Relaxed structures: Fm-3m TaC(100) on Fm-3m Al(100)

4 cells of TaC(100) on 5 of Al(100), with [01-1] along [01-3]; the film is strained by −0.2% and −0.2% in the plane and +0.3% along its normal. The learned potential PET-MAD placed the film on the substrate, for up to three pairs of terminations. DFT then relaxed up to 6 Å on each side of the interface, with the rest of the substrate held and the rest of the film rigid, and the same atoms of each slab alone.

The interface (30 Al, 24 C and 24 Ta atoms), relaxed in r2SCAN+rVV10:
78
Lattice="2.8127 5.6254 0 -5.6254 2.8127 0 0 0 38.4" pbc="T T F"
Al -1.409 1.403 7.455
Al -4.221 4.216 7.455
Al -1.409 4.216 7.455
Al 1.404 4.216 7.455
Al -1.409 7.028 7.455
Al -2.815 2.811 9.484
Al -0.002 2.811 9.484
Al -2.815 5.624 9.484
Al -0.003 5.624 9.484
Al 2.81 5.624 9.484
Al -1.407 1.406 11.498
Al -4.219 4.219 11.498
Al -1.407 4.219 11.498
Al 1.406 4.219 11.498
Al -1.407 7.031 11.498
Al -5.603 2.824 13.486
Al -2.802 2.79 13.487
Al -0.001 2.813 13.524
Al -2.825 5.647 13.486
Al -0.023 5.613 13.486
Al -1.48 1.356 15.459
Al -4.17 4.146 15.459
Al -1.457 4.292 15.46
Al 1.479 4.268 15.46
Al -1.408 7.031 15.57
Al -0.002 2.812 17.067
Al -2.678 2.709 17.57
Al -5.521 2.952 17.576
Al -0.103 5.489 17.573
Al -2.953 5.729 17.58
C -2.114 2.114 19.713
C -4.934 3.498 19.713
C -0.685 4.92 19.713
C -3.505 6.303 19.713
Ta 0.003 2.802 19.89
Ta -1.403 7.022 19.901
Ta -2.808 4.208 19.951
Ta 1.408 5.616 19.951
Ta -2.108 2.114 22.044
C 0.003 2.802 22.041
Ta -4.934 3.504 22.044
Ta -0.686 4.913 22.044
Ta -3.512 6.304 22.043
C -1.404 7.021 22.036
C -2.81 4.209 22.067
C 1.409 5.615 22.067
Ta 0.002 2.803 24.239
Ta -2.809 4.208 24.242
Ta 1.41 5.614 24.242
Ta -1.404 7.022 24.241
C -2.106 2.1 24.285
C -4.919 3.504 24.285
C -0.702 4.91 24.284
C -3.513 6.32 24.284
Ta -2.107 2.099 26.504
C 0.003 2.802 26.504
Ta -4.92 3.505 26.504
C -2.81 4.208 26.504
Ta -0.701 4.911 26.504
C 1.409 5.615 26.504
Ta -3.513 6.318 26.504
C -1.404 7.021 26.504
Ta 0.003 2.802 28.676
Ta -2.81 4.208 28.676
Ta 1.409 5.615 28.676
Ta -1.404 7.021 28.676
C -2.107 2.097 28.754
C -4.92 3.504 28.754
C -0.701 4.91 28.754
C -3.514 6.316 28.754
Ta -2.104 2.101 30.814
Ta -4.917 3.508 30.814
Ta -0.698 4.914 30.814
Ta -3.511 6.32 30.814
C 0.006 2.803 31.038
C -2.807 4.209 31.038
C 1.412 5.615 31.038
C -1.401 7.022 31.038

The strained slab of Fm-3m TaC(100) alone (24 C and 24 Ta atoms), relaxed in r2SCAN+rVV10:
48
Lattice="2.8127 5.6254 0 -5.6254 2.8127 0 0 0 25.6" pbc="T T F"
C -2.108 2.093 7.146
C -4.921 3.499 7.146
C -0.702 4.905 7.146
C -3.515 6.312 7.146
Ta 0.001 2.796 7.353
Ta -2.812 4.202 7.353
Ta 1.408 5.609 7.353
Ta -1.405 7.015 7.353
C 0.001 2.796 9.424
C -2.812 4.202 9.424
C 1.407 5.609 9.424
C -1.405 7.015 9.424
Ta -2.108 2.093 9.479
Ta -4.921 3.499 9.479
Ta -0.702 4.905 9.479
Ta -3.515 6.312 9.479
Ta 0.001 2.795 11.641
Ta -2.812 4.203 11.641
Ta 1.407 5.609 11.642
Ta -1.405 7.014 11.641
C -2.109 2.092 11.7
C -4.921 3.499 11.7
C -0.702 4.905 11.7
C -3.515 6.311 11.7
Ta -2.109 2.092 13.911
C 0.001 2.796 13.911
Ta -4.921 3.499 13.911
C -2.812 4.202 13.911
Ta -0.702 4.905 13.911
C 1.407 5.608 13.911
Ta -3.515 6.311 13.911
C -1.405 7.015 13.911
Ta 0.001 2.796 16.084
Ta -2.812 4.202 16.084
Ta 1.407 5.608 16.084
Ta -1.405 7.015 16.084
C -2.109 2.091 16.161
C -4.922 3.497 16.161
C -0.703 4.904 16.161
C -3.515 6.31 16.161
Ta -2.106 2.095 18.221
Ta -4.919 3.501 18.221
Ta -0.7 4.908 18.221
Ta -3.512 6.314 18.221
C 0.004 2.796 18.445
C -2.809 4.203 18.445
C 1.41 5.609 18.445
C -1.403 7.015 18.445
